Relaxed structures: AgTlVF6

One point defect at a time was put into AgTlVF6: V vacancy; Tl vacancy. The perfect cell has 36 atoms. Its lattice was held, and the atoms relaxed.

AgTlVF6 (F-43m), spin-polarized, relaxed in LDA (CP2K):
{"group": "F-43m", "cell": {"a": 8.34}, "sites": [["Ag", "4c", 0.25, 0.25, 0.25], ["F", "24g", 0.0301, 0.25, 0.75], ["Tl", "4b", 0, 0, 0.5], ["V", "4d", 0.25, 0.25, 0.75]]}

A neutral V vacancy in AgTlVF6 (F-43m), 36-atom cell, spin-polarized, relaxed in r2SCAN (VASP):
{"group": "P-43m", "cell": {"a": 8.51}, "sites": [["Ag", "1b", 0.5, 0.5, 0.5], ["Ag", "3d", 0, 0, 0.5], ["F", "6f", 0, 0, 0.2554], ["F", "6g", 0.2118, 0.5, 0.5], ["F", "12h", 0, 0.2891, 0.5], ["Tl", "4e", 0.1969, 0.1969, 0.8031], ["V", "3c", 0, 0.5, 0.5]]}

A neutral V vacancy in AgTlVF6 (F-43m), 36-atom cell, spin-polarized, relaxed in PBEsol (Quantum ESPRESSO):
{"group": "P-43m", "cell": {"a": 8.473}, "sites": [["Ag", "1b", 0.5, 0.5, 0.5], ["Ag", "3d", 0, 0, 0.5], ["F", "6f", 0, 0, 0.2569], ["F", "6g", 0.2121, 0.5, 0.5], ["F", "12h", 0, 0.2894, 0.5], ["Tl", "4e", 0.1974, 0.1974, 0.8026], ["V", "3c", 0, 0.5, 0.5]]}

A neutral Tl vacancy in AgTlVF6 (F-43m), 36-atom cell, spin-polarized, relaxed in r2SCAN (VASP):
{"group": "P-43m", "cell": {"a": 8.51}, "sites": [["Ag", "4e", 0.2593, 0.2593, 0.2593], ["F", "12i", 0.0286, 0.2443, 0.7557], ["F", "12i", 0.242, 0.242, 0.5387], ["Tl", "3d", 0, 0, 0.5], ["V", "4e", 0.2463, 0.2463, 0.7537]]}

A neutral Tl vacancy in AgTlVF6 (F-43m), 36-atom cell, spin-polarized, relaxed in PBEsol (Quantum ESPRESSO):
{"group": "P-43m", "cell": {"a": 8.473}, "sites": [["Ag", "4e", 0.2606, 0.2606, 0.2606], ["F", "12i", 0.0281, 0.2444, 0.7556], ["F", "12i", 0.2411, 0.2411, 0.5393], ["Tl", "3d", 0, 0, 0.5], ["V", "4e", 0.2456, 0.2456, 0.7544]]}
